Relaxed point defects in RhPt5 (P-3m1)

Each is one defect in a periodic cell, named by the atoms that it adds and removes. Nearby atoms may have rearranged, and its site needn't be the most stable one. Unless it was free, the lattice is the bulk crystal's, which may come from another functional.

One interstitial C atom (CPt30Rh6, net moment 6.9 μB), relaxed in r2SCAN with the lattice free:
37
Lattice="-4.1661 -2.4053 0 4.1661 -2.4053 0 0 0 27.4478" pbc="T T T"
Rh -2.746 -3.224 1.149
Rh 0.002 -3.174 1.149
Rh -1.416 -0.819 1.149
Pt -4.164 -2.406 3.415
Pt -1.386 -2.406 3.371
Pt 1.391 -2.406 3.371
Pt -1.391 -4.007 5.693
Pt -2.771 -1.602 5.693
Pt 0.002 -1.609 5.693
Pt -2.775 -3.208 7.991
Pt 0.002 -3.207 7.991
Pt -1.387 -0.802 7.991
Pt -4.164 -2.406 10.281
Pt -1.386 -2.406 10.283
Pt 1.391 -2.406 10.283
Pt -1.386 -4.009 12.571
Pt -2.775 -1.604 12.571
Pt 0.002 -1.604 12.571
Pt -2.775 -3.208 14.858
Pt 0.002 -3.208 14.858
Pt -1.386 -0.802 14.858
Pt -4.164 -2.406 17.148
Pt -1.386 -2.406 17.147
Pt 1.391 -2.406 17.147
Pt -1.387 -4.009 19.439
Pt -2.775 -1.604 19.439
Pt 0.002 -1.604 19.439
Pt -2.771 -3.21 21.737
Pt 0.002 -3.203 21.737
Pt -1.391 -0.805 21.737
Pt -4.164 -2.406 24.015
Pt -1.387 -2.406 24.058
Pt 1.391 -2.406 24.058
Rh -1.416 -3.993 26.281
Rh -2.746 -1.587 26.281
Rh 0.002 -1.638 26.281
C -4.164 -2.406 27.439
